Relaxed surfaces of Ba5Nb4O15 (P-3m1)

Miller indices refer to the conventional cell with roughly a = 5.8 Å, c = 11.8 Å. A slab's termination, or an adsorbate's site, needn't be the most stable one. Unless it was free, the lattice is the bulk crystal's, which may come from another functional.

A (0001) slab (Ba5Nb4O15), relaxed in r2SCAN+rVV10:
24
Lattice="5.7905 0 0 -2.8952 5.0147 0 0 0 25.8774" pbc="T T F"
Ba 0 3.343 8.118
O 1.416 0.818 8.357
O 4.374 0.818 8.357
O 2.895 3.379 8.357
Nb 0 0 9.178
Ba 2.895 1.672 10.418
O 0 1.714 10.664
O -1.41 4.157 10.664
O 1.41 4.157 10.664
Nb 0 3.343 11.72
Ba 0 0 12.939
O 2.895 0 12.939
O -1.448 2.507 12.939
O 1.448 2.507 12.939
Nb 2.895 1.672 14.157
O 1.485 0.857 15.213
O 4.306 0.857 15.213
O 2.895 3.3 15.213
Ba 0 3.343 15.459
Nb 0 0 16.7
O 0 1.635 17.521
O -1.479 4.197 17.521
O 1.479 4.197 17.521
Ba 2.895 1.672 17.76

A (0001) slab with H2O added as an adsorbate (Ba5H2Nb4O16), relaxed in r2SCAN+rVV10 with the first 15 atoms held:
27
Lattice="5.7905 0 0 -2.8952 5.0147 0 0 0 25.8774" pbc="T T F"
Ba 0 3.343 6.868
O 1.416 0.818 7.107
O 4.374 0.818 7.107
O 2.895 3.379 7.107
Nb 0 0 7.928
Ba 2.895 1.672 9.168
O 0 1.714 9.414
O -1.41 4.157 9.414
O 1.41 4.157 9.414
Nb 0 3.343 10.47
Ba 0 0 11.689
O 2.895 0 11.689
O -1.448 2.507 11.689
O 1.448 2.507 11.689
Nb 2.895 1.672 12.907
O 1.476 0.859 13.933
O 4.311 0.846 13.96
O 2.902 3.308 13.958
Ba -0.007 3.341 14.194
Nb 2.869 5.006 15.421
O 0.021 1.632 16.249
O -1.448 4.265 16.247
O 1.496 4.179 16.284
Ba 2.811 1.628 16.627
H -1.221 3.506 17.826
H -0.489 2.228 17.989
O -1.189 2.736 18.437
